Relaxed surfaces of ZnSbAsO4 (Pbam)

Miller indices refer to the conventional cell with roughly a = 8.4 Å, b = 8.3 Å, c = 5.8 Å. A slab's termination, or an adsorbate's site, needn't be the most stable one. Unless it was free, the lattice is the bulk crystal's, which may come from another functional.

A (110) slab (8 As, 32 O, 8 Sb and 8 Zn atoms), relaxed in r2SCAN+rVV10:
56
Lattice="5.79 0 0 0 11.753 0 0 0 27.4683" pbc="T T F"
O 1.513 7.913 6.978
O 4.277 7.913 6.978
Sb 0 8.952 7.695
As 2.895 7.313 7.942
O 2.895 8.559 9.225
O 0 7.967 9.415
Sb 0 5.554 9.835
As 2.895 11.569 9.752
O 0 1.342 10.503
O 2.895 4.012 10.565
O 1.521 10.677 10.561
O 4.269 10.677 10.561
Zn 1.496 8.51 10.683
Zn 4.294 8.51 10.683
O 2.895 1.222 10.804
Zn 1.451 2.62 10.947
Zn 4.339 2.62 10.947
O 1.525 6.34 10.901
O 4.265 6.34 10.901
O 0 4.018 11.12
As 2.895 5.408 11.647
Sb 0 11.483 11.623
O 0 8.953 12.024
O 2.895 8.459 12.216
O 1.508 2.671 13.045
O 4.282 2.671 13.045
As 2.895 9.72 13.404
Sb 0 7.929 13.693
Sb 0 3.824 13.775
As 2.895 2.033 14.064
O 1.508 9.082 14.423
O 4.282 9.082 14.423
O 2.895 3.294 15.253
O 0 2.8 15.445
Sb 0 0.27 15.845
As 2.895 6.345 15.822
O 0 7.735 16.348
Zn 1.451 9.133 16.521
Zn 4.339 9.133 16.521
O 1.525 5.413 16.567
O 4.265 5.413 16.567
O 2.895 10.531 16.664
Zn 1.496 3.243 16.785
Zn 4.294 3.243 16.785
O 1.521 1.076 16.908
O 4.269 1.076 16.908
O 2.895 7.741 16.904
O 0 10.411 16.966
Sb 0 6.199 17.634
As 2.895 0.184 17.716
O 0 3.786 18.053
O 2.895 3.194 18.244
As 2.895 4.44 19.526
Sb 0 2.801 19.774
O 1.513 3.84 20.491
O 4.277 3.84 20.491

A (210) slab (12 As, 48 O, 12 Sb and 12 Zn atoms), relaxed in r2SCAN+rVV10 with the first 43 atoms held:
84
Lattice="5.79 0 0 0 19.2685 0 0 0 28.1704" pbc="T T F"
O 2.895 10.988 11.59
As 2.895 1.988 11.858
O 2.895 15.688 11.855
As 2.895 6.679 12.143
O 0 8.208 12.236
Zn 1.479 9.634 12.214
Zn 4.311 9.634 12.214
O 0 11.061 12.191
As 2.895 12.589 12.284
O 2.895 3.58 12.572
As 2.895 17.28 12.569
O 2.895 8.281 12.837
O 0 3.088 12.923
O 1.513 6.002 13.124
O 4.277 6.002 13.124
Sb 0 15.698 13.468
O 1.513 17.014 13.731
O 4.277 17.014 13.731
Sb 0 7.083 13.918
Zn 1.479 4.033 13.992
Zn 4.311 4.033 13.992
Sb 0 0.983 14.065
O 1.513 10.321 14.252
O 4.277 10.321 14.252
Sb 0 11.637 14.515
O 1.513 2.065 14.86
O 4.277 2.065 14.86
O 0 4.979 15.06
O 2.895 19.054 15.146
O 2.895 4.486 15.411
As 2.895 10.055 15.414
As 2.895 14.746 15.699
O 0 19.127 15.747
As 2.895 1.387 15.84
O 0 16.274 15.792
Zn 1.479 17.701 15.77
Zn 4.311 17.701 15.77
As 2.895 6.078 16.126
O 2.895 11.647 16.128
O 2.895 16.347 16.393
O 0 11.154 16.479
O 1.513 14.068 16.68
O 4.277 14.068 16.68
O 1.531 13.913 7.015
O 4.259 13.913 7.015
Sb 0 15.037 7.527
As 2.895 13.553 8.113
O 2.895 15.059 9.112
O 0 14.327 9.377
Sb 0 12.169 10.495
Zn 1.463 15.19 10.539
Zn 4.327 15.19 10.539
O 1.518 2.166 10.71
O 4.272 2.166 10.71
Sb 0 3.393 10.975
O 1.516 13.232 11.288
O 4.274 13.232 11.288
O 0 16.09 11.496
Sb 0 4.478 16.994
O 1.509 5.809 17.287
O 4.281 5.809 17.287
Sb 0 15.124 17.49
Zn 1.491 12.07 17.567
Zn 4.299 12.07 17.567
Sb 0 8.998 17.696
O 1.514 10.117 18.448
O 4.276 10.117 18.448
O 0 13.037 18.591
O 2.895 7.888 18.923
O 2.895 12.531 18.968
Zn 1.469 6.514 19.268
Zn 4.321 6.514 19.268
O 0 7.85 19.308
O 0 5.122 19.452
As 2.895 9.543 19.492
As 2.895 3.608 19.553
As 2.895 14.114 19.782
O 2.895 5.333 20.087
O 1.53 2.983 20.526
O 4.259 2.983 20.526
Sb 0 12.642 20.54
O 1.509 13.858 20.89
O 4.281 13.858 20.89
Sb 0 4.071 21.116
